Relaxed structures: In0.1875Ga0.8125Sb/In0.4375Al0.5625Sb on In0.125Al0.875Sb(001)

Each layer is strained to the substrate's lattice, and an alloy is one quasirandom cell.

Bulk In0.4375Al0.5625Sb, strained in its (001) plane (9 Al, 7 In and 16 Sb atoms), relaxed in r2SCAN+rVV10:
32
Lattice="8.7823 0 0 0 8.7823 0 0 0 12.8529" pbc="T T T"
Al 4.421 4.418 0.847
In 8.749 4.424 0.851
In 8.751 8.749 0.85
Al 4.422 8.752 0.852
Sb 2.286 4.486 2.412
Sb 2.278 8.688 2.431
Sb 6.489 4.392 2.509
Sb 6.502 8.781 2.528
In 2.237 2.206 4.038
Al 6.545 2.207 4.04
Al 2.237 6.575 4.038
Al 6.548 6.575 4.039
Sb 0 6.504 5.507
Sb 8.689 2.279 5.602
Sb 4.394 6.585 5.621
Sb 4.487 2.194 5.716
Al 4.416 4.418 7.187
Al 8.75 4.423 7.181
Al 4.422 8.753 7.185
In 8.751 8.753 7.187
Sb 2.291 0.001 8.739
Sb 2.201 4.394 8.659
Sb 6.573 4.486 8.758
Sb 6.488 8.69 8.838
In 2.254 2.219 10.421
In 6.536 2.216 10.418
In 2.248 6.566 10.423
Al 6.537 6.568 10.42
Sb 8.691 6.585 11.947
Sb 0.003 2.197 12.047
Sb 4.488 6.576 12.128
Sb 4.396 2.202 12.227

A superlattice of the two layers (14 Al, 20 Ga, 14 In and 48 Sb atoms), relaxed in r2SCAN:
96
Lattice="8.7823 0 0 0 8.7823 0 0 0 37.7912" pbc="T T T"
Ga 4.402 4.405 0.751
Ga 8.771 4.408 0.753
Ga 4.404 8.766 0.756
In 8.774 8.766 0.751
Sb 2.213 4.393 2.261
Sb 6.568 4.409 2.287
Sb 2.298 8.781 2.337
Sb 6.488 8.766 2.363
Ga 2.249 2.212 3.809
Ga 6.535 2.212 3.813
Ga 2.25 6.57 3.814
Ga 6.535 6.57 3.845
Sb 0.002 2.196 5.222
Sb 0.009 6.587 5.234
Sb 4.391 2.209 5.414
Sb 4.385 6.574 5.427
In 0.003 0.003 6.939
In 0.003 4.388 6.938
Ga 4.389 4.389 6.945
Ga 4.389 0.002 6.951
Sb 2.296 4.39 8.544
Sb 6.488 4.391 8.541
Sb 2.281 0.002 8.567
Sb 6.502 0 8.564
Ga 2.245 2.21 10.061
Ga 6.538 2.21 10.061
Ga 2.245 6.572 10.061
Ga 6.538 6.572 10.061
Sb 0.002 2.28 11.503
Sb 0.001 6.503 11.507
Sb 4.39 2.196 11.632
Sb 4.391 6.587 11.636
In 0.003 0.002 13.129
Ga 4.39 0.003 13.14
Ga 0.003 4.389 13.119
Ga 4.39 4.388 13.136
Sb 6.577 4.383 14.646
Sb 2.293 0.003 14.738
Sb 6.491 0.008 14.726
Sb 2.208 4.389 14.659
Ga 2.243 2.214 16.217
Ga 6.542 2.213 16.212
Ga 2.245 6.57 16.206
Ga 6.542 6.569 16.175
Sb 8.781 2.196 17.641
Sb 8.769 6.587 17.608
Sb 4.394 2.208 17.811
Sb 4.412 6.573 17.781
Al 4.408 4.403 19.338
In 8.759 4.405 19.338
Al 4.409 8.769 19.338
In 8.76 8.769 19.34
Sb 2.285 4.469 20.916
Sb 2.278 8.705 20.934
Sb 6.5 0.003 21.006
Sb 6.49 4.389 20.989
Al 6.544 2.208 22.531
Al 2.236 6.575 22.524
Al 6.548 6.576 22.521
In 2.237 2.206 22.558
Sb 8.781 6.506 23.997
Sb 8.681 2.279 24.106
Sb 4.394 6.585 24.11
Sb 4.495 2.194 24.221
Al 4.417 4.421 25.686
Al 8.747 4.426 25.679
Al 4.422 8.75 25.685
In 8.747 8.751 25.688
Sb 2.29 0 27.241
Sb 2.2 4.395 27.16
Sb 6.572 4.488 27.26
Sb 6.485 8.688 27.342
In 2.254 2.219 28.928
In 6.536 2.217 28.924
In 2.248 6.567 28.931
Al 6.536 6.568 28.925
Sb 8.687 6.585 30.454
Sb 0.002 2.196 30.559
Sb 4.491 6.577 30.636
Sb 4.397 2.201 30.74
Al 4.422 4.421 32.21
In 8.744 4.426 32.218
Al 4.424 8.749 32.222
In 8.747 8.745 32.216
Sb 2.288 4.497 33.77
Sb 2.276 8.676 33.795
Sb 6.484 4.395 33.884
Sb 6.502 8.778 33.908
In 2.236 2.209 35.378
Al 6.542 2.211 35.419
Al 2.239 6.57 35.418
Al 6.548 6.572 35.427
Sb 0.004 6.497 36.893
Sb 8.707 2.286 36.956
Sb 4.392 6.586 37.009
Sb 4.463 2.193 37.072
